Monoclinic Ba2SrMg2Bi4 from first principles

Ba2SrMg2Bi4 was modelled from Ba3Mg2As4 (C2/m; itself a constructed crystal) by replacing 33.3% of the Ba by Sr in an ordered pattern, then replacing As by Bi.

The geometry is from r2SCAN (our DFT code, 500 eV cutoff) under symmetry constraints. Values from PBEsol (our DFT code), the machine-learned potential PET-OMAD-S and r2SCAN+rVV10 (our DFT code) follow a separate relaxation.

Computing times, on virtual CPUs of a shared AMD EPYC server
Method | k-points | One run
r2SCAN (our DFT code) | 6×4×6 | 2.3 min on 1 CPU
r2SCAN (VASP) | 6×4×6 | not given
PBEsol (our DFT code) | 6×4×6 | 78 s on 1 CPU
r2SCAN+rVV10 (our DFT code) | 6×4×6 | 62 s on 2 CPUs
PET-OMAD-S | n/a | under 1 s on 1 CPU
One run is the wall time to compute the 9-atom cell from scratch, at fixed geometry with those k-points, plus any analysis of its bands, orbitals and charges, which differs between methods.

The crystal is monoclinic (C2/m). Its primitive cell in extended XYZ format, in Å:
9
Lattice="0 4.9751 0 -2.8685 0 7.2479 8.9901 -2.4875 0.0752" pbc="T T T"
Mg 5.787 0 0.212
Mg 0.335 2.488 7.111
Bi 3.106 0 1.451
Bi 3.015 2.488 5.872
Bi 8.03 0 2.245
Bi -1.908 2.488 5.078
Sr 0 0 0
Ba 0.842 0 4.244
Ba 5.28 2.488 3.08

Formation energy (eV/atom): r2SCAN gives −0.916, PBEsol gives −0.772, PET-OMAD-S gives −0.767, r2SCAN+rVV10 gives −0.916
Volume per atom (Å³): r2SCAN gives 36.14, PBEsol gives 34.40, PET-OMAD-S gives 34.42, r2SCAN+rVV10 gives 35.40
Bulk modulus (GPa): PBEsol gives 30, PET-OMAD-S gives 27
Shear modulus (GPa): PBEsol gives 17, PET-OMAD-S gives 17
Debye temperature from elasticity (K): PBEsol gives 162, PET-OMAD-S gives 163
Highest TO phonon at Γ (cm⁻¹): r2SCAN gives 223, PBEsol gives 217, PET-OMAD-S gives 215

It has no band gap in r2SCAN. GAM in the program VASP disagrees on the formation energy, giving −0.376 eV/atom.

At 0 K, r2SCAN finds no imaginary vibration at the zone centre.